Relaxed structures from a DFT study of interstitial H in SiO2 (P3221)

They can include metastable forms, forms that only their symmetry keeps from distorting, and reference structures, such as a clean host or a free molecule. Many lattices were held, and may come from another functional. Learned potentials proposed many of the starting structures, and made any amorphous part.

A supercell with the defect (1 H, 48 O and 24 Si atoms, charge -1), relaxed in r2SCAN:
73
Lattice="0 -8.5203 -5.416 0 8.5203 -5.416 9.8384 0 -5.416" pbc="T T T"
O 8.316 0.604 -13.735
O 6.298 -1.104 -13.286
O 8.751 3.114 -13.233
Si 7.27 0.015 -12.658
Si 9.703 -4.29 -12.643
Si 9.672 4.279 -12.63
O 6.359 1.199 -12.054
O 8.748 -3.154 -12.01
O 8.744 5.421 -11.985
O 3.272 -0.703 -11.558
O 8.114 -0.659 -11.453
O 5.649 3.662 -11.471
Si 3.8 -2.06 -10.858
Si 6.241 2.286 -10.871
Si 8.697 6.588 -10.865
Si 8.641 -2.047 -10.836
O 7.796 -5.992 -10.19
O 5.226 -1.741 -10.176
O 2.829 2.526 -10.189
O 7.682 2.572 -10.205
O 7.656 -2.583 -9.674
O 2.762 -2.515 -9.699
O 5.257 1.701 -9.737
O 7.694 6.111 -9.694
O 0.406 1.816 -9.577
O 5.174 -6.443 -9.496
Si 8.687 1.979 -9.082
Si 8.738 -6.512 -9.011
Si 1.316 -2.251 -9.038
Si 6.206 -2.303 -9.021
Si 3.838 1.994 -9.036
Si 6.248 6.256 -8.993
O 8.196 0.543 -8.546
O 5.604 -3.65 -8.379
O 0.776 -3.626 -8.391
O 3.295 0.603 -8.415
O 5.85 4.862 -8.29
O 6.331 -1.195 -7.858
O 1.425 -1.14 -7.864
O 3.946 3.104 -7.886
O 8.822 3.054 -7.884
O 3.635 -5.346 -7.742
Si 7.256 0.021 -7.323
Si 4.679 -4.244 -7.197
Si 2.357 0.021 -7.238
Si 4.947 4.14 -7.127
O 6.36 1.264 -6.87
O 3.778 -3.067 -6.564
O 1.433 1.194 -6.634
O 1.392 -7.408 -6.499
O 3.953 5.294 -6.533
O 8.256 -0.574 -6.184
O 0.82 -4.881 -6.063
O 0.797 3.689 -6.062
O 3.268 -0.571 -6.035
O 5.812 3.454 -5.997
Si 1.314 2.291 -5.452
Si 1.356 -6.243 -5.379
Si 3.744 -1.973 -5.385
Si 6.319 1.928 -5.298
O 0.26 -1.77 -4.786
H 6.556 0.533 -4.764
O 0.317 6.797 -4.779
O 5.192 -1.841 -4.72
O 2.722 2.567 -4.749
O 0.288 1.735 -4.344
O 2.72 -2.452 -4.236
Si 1.258 -2.235 -3.609
Si 3.701 2.104 -3.549
O 0.756 -3.625 -2.973
O 3.185 0.674 -2.975
O 1.315 -1.107 -2.455
Si 2.301 -0.002 -1.808

A supercell with the defect (1 H, 48 O and 24 Si atoms, charge -1), relaxed in HSE06:
73
Lattice="0 -8.5203 -5.416 0 8.5203 -5.416 9.8384 0 -5.416" pbc="T T T"
O 8.313 0.622 -13.733
O 6.311 -1.097 -13.292
O 8.758 3.127 -13.247
Si 7.279 0.018 -12.66
Si 9.71 -4.291 -12.643
Si 9.678 4.28 -12.63
O 8.758 -3.164 -11.999
O 6.367 1.188 -12.041
O 8.752 5.414 -11.975
O 3.279 -0.717 -11.57
O 8.13 -0.667 -11.471
O 5.657 3.649 -11.478
Si 3.794 -2.067 -10.857
Si 6.236 2.278 -10.867
Si 8.688 6.581 -10.862
Si 8.641 -2.051 -10.839
O 7.786 -5.979 -10.187
O 5.206 -1.743 -10.16
O 2.815 2.529 -10.174
O 7.666 2.568 -10.188
O 7.642 -2.575 -9.69
O 2.742 -2.512 -9.713
O 5.24 1.7 -9.747
O 7.676 6.103 -9.705
O 0.392 1.814 -9.593
O 5.16 -6.448 -9.525
Si 8.683 1.98 -9.079
Si 8.732 -6.501 -9.017
Si 6.203 -2.298 -9.022
Si 1.308 -2.244 -9.037
Si 3.833 2 -9.034
Si 6.243 6.262 -8.99
O 8.202 0.55 -8.531
O 0.777 -3.614 -8.382
O 5.618 -3.644 -8.37
O 3.295 0.615 -8.404
O 5.849 4.876 -8.279
O 6.336 -1.189 -7.866
O 1.43 -1.132 -7.871
O 3.956 3.113 -7.893
O 8.834 3.06 -7.892
O 3.654 -5.341 -7.751
Si 7.258 0.02 -7.32
Si 4.694 -4.246 -7.197
Si 2.362 0.019 -7.236
Si 4.952 4.141 -7.127
O 6.361 1.257 -6.867
O 3.797 -3.076 -6.556
O 1.44 1.183 -6.621
O 1.409 -7.419 -6.49
O 3.959 5.282 -6.519
O 8.247 -0.587 -6.184
O 0.828 -4.895 -6.076
O 0.798 3.675 -6.071
O 3.272 -0.585 -6.045
O 5.82 3.447 -6.01
Si 1.307 2.284 -5.45
Si 1.354 -6.25 -5.38
Si 3.742 -1.979 -5.386
Si 6.321 1.929 -5.303
O 0.248 -1.772 -4.774
H 6.569 0.541 -4.76
O 0.296 6.799 -4.764
O 5.177 -1.833 -4.702
O 2.701 2.566 -4.731
O 0.27 1.73 -4.358
O 2.707 -2.458 -4.253
Si 1.257 -2.23 -3.61
Si 3.701 2.108 -3.552
O 0.763 -3.611 -2.96
O 3.199 0.682 -2.965
O 1.33 -1.096 -2.469
Si 2.314 -0.003 -1.811

A supercell with the defect (1 H, 48 O and 24 Si atoms, charge -1), relaxed in PBEsol:
73
Lattice="0 -8.5203 -5.416 0 8.5203 -5.416 9.8384 0 -5.416" pbc="T T T"
O 8.313 0.578 -13.758
O 6.275 -1.115 -13.271
O 8.736 3.092 -13.21
Si 7.26 0.015 -12.662
Si 9.693 -4.29 -12.641
Si 9.664 4.274 -12.629
O 6.344 1.214 -12.075
O 8.728 -3.141 -12.025
O 8.725 5.429 -12
O 3.265 -0.678 -11.535
O 5.644 3.682 -11.455
O 8.11 -0.638 -11.439
Si 3.805 -2.049 -10.855
Si 6.245 2.294 -10.872
Si 8.703 6.595 -10.866
Si 8.643 -2.039 -10.834
O 7.811 -5.973 -10.204
O 5.246 -1.724 -10.189
O 2.845 2.531 -10.206
O 7.702 2.583 -10.221
O 7.675 -2.588 -9.653
O 2.783 -2.525 -9.679
O 5.275 1.69 -9.724
O 7.716 6.106 -9.675
O 0.422 1.805 -9.563
O 5.205 -6.448 -9.46
Si 8.692 1.972 -9.082
Si 8.739 -6.519 -9.013
Si 1.32 -2.258 -9.037
Si 6.208 -2.303 -9.016
Si 3.84 1.986 -9.037
Si 6.252 6.249 -8.994
O 8.196 0.521 -8.565
O 5.597 -3.664 -8.392
O 0.77 -3.646 -8.408
O 3.293 0.581 -8.43
O 5.849 4.84 -8.305
O 8.805 3.04 -7.864
O 3.924 3.094 -7.871
O 1.405 -1.152 -7.846
O 6.314 -1.201 -7.833
O 3.613 -5.358 -7.726
Si 7.25 0.029 -7.321
Si 4.667 -4.244 -7.197
Si 2.347 0.02 -7.237
Si 4.937 4.14 -7.126
O 6.358 1.297 -6.896
O 1.415 1.207 -6.651
O 3.754 -3.056 -6.581
O 3.94 5.312 -6.552
O 1.368 -7.394 -6.52
O 8.263 -0.552 -6.174
O 0.818 -4.858 -6.045
O 3.262 -0.551 -6.017
O 5.798 3.468 -5.972
O 0.8 3.711 -6.044
Si 1.322 2.299 -5.451
Si 1.357 -6.237 -5.38
Si 3.745 -1.967 -5.385
Si 6.325 1.936 -5.301
O 0.28 -1.761 -4.804
H 6.568 0.518 -4.786
O 2.753 2.572 -4.772
O 0.34 6.804 -4.799
O 5.213 -1.834 -4.743
O 0.312 1.73 -4.323
O 2.741 -2.462 -4.214
Si 1.26 -2.244 -3.609
Si 3.71 2.096 -3.547
O 0.749 -3.649 -2.993
O 3.181 0.653 -2.993
O 1.297 -1.124 -2.436
Si 2.29 -0.002 -1.809

A supercell with the defect (1 H, 48 O and 24 Si atoms, charge -1), relaxed in RPBE:
73
Lattice="0 -8.5203 -5.416 0 8.5203 -5.416 9.8384 0 -5.416" pbc="T T T"
O 8.309 0.564 -13.765
O 6.269 -1.131 -13.257
O 8.721 3.088 -13.205
Si 7.255 0.012 -12.656
Si 9.687 -4.287 -12.643
Si 9.658 4.273 -12.632
O 6.326 1.213 -12.079
O 8.719 -3.126 -12.038
O 8.714 5.439 -12.018
O 3.271 -0.648 -11.515
O 8.119 -0.619 -11.422
O 5.643 3.695 -11.446
Si 3.811 -2.038 -10.857
Si 6.245 2.297 -10.87
Si 8.708 6.597 -10.867
Si 8.658 -2.031 -10.831
O 7.82 -5.966 -10.217
O 5.268 -1.725 -10.206
O 2.852 2.531 -10.22
O 7.714 2.588 -10.231
O 2.801 -2.526 -9.667
O 5.283 1.686 -9.71
O 7.736 6.088 -9.662
O 7.699 -2.593 -9.639
O 0.429 1.793 -9.558
O 5.213 -6.443 -9.439
Si 8.693 1.969 -9.078
Si 8.738 -6.525 -9.016
Si 1.325 -2.263 -9.037
Si 6.219 -2.31 -9.017
Si 3.835 1.979 -9.036
Si 6.259 6.239 -8.996
O 8.191 0.512 -8.566
O 0.771 -3.664 -8.424
O 5.606 -3.681 -8.404
O 3.288 0.562 -8.438
O 5.838 4.819 -8.328
O 8.788 3.036 -7.851
O 3.891 3.088 -7.861
O 1.39 -1.165 -7.829
O 6.298 -1.21 -7.823
O 3.595 -5.355 -7.719
Si 7.237 0.028 -7.317
Si 4.664 -4.241 -7.2
Si 2.338 0.018 -7.233
Si 4.917 4.143 -7.131
O 6.329 1.294 -6.901
O 1.395 1.21 -6.658
O 3.75 -3.04 -6.595
O 3.917 5.331 -6.574
O 1.346 -7.385 -6.54
O 8.258 -0.538 -6.16
O 0.815 -4.84 -6.033
O 3.262 -0.532 -6
O 5.787 3.489 -5.968
O 0.792 3.723 -6.032
Si 1.353 -6.234 -5.384
Si 3.758 -1.958 -5.385
Si 1.322 2.303 -5.449
Si 6.321 1.94 -5.299
O 0.309 -1.757 -4.815
O 5.24 -1.817 -4.761
H 6.559 0.539 -4.792
O 2.766 2.58 -4.787
O 0.356 6.812 -4.81
O 0.327 1.722 -4.304
O 2.771 -2.477 -4.199
Si 1.278 -2.257 -3.608
Si 3.708 2.097 -3.546
O 0.759 -3.672 -3.004
O 3.183 0.64 -3.004
O 1.298 -1.141 -2.422
Si 2.287 0 -1.808
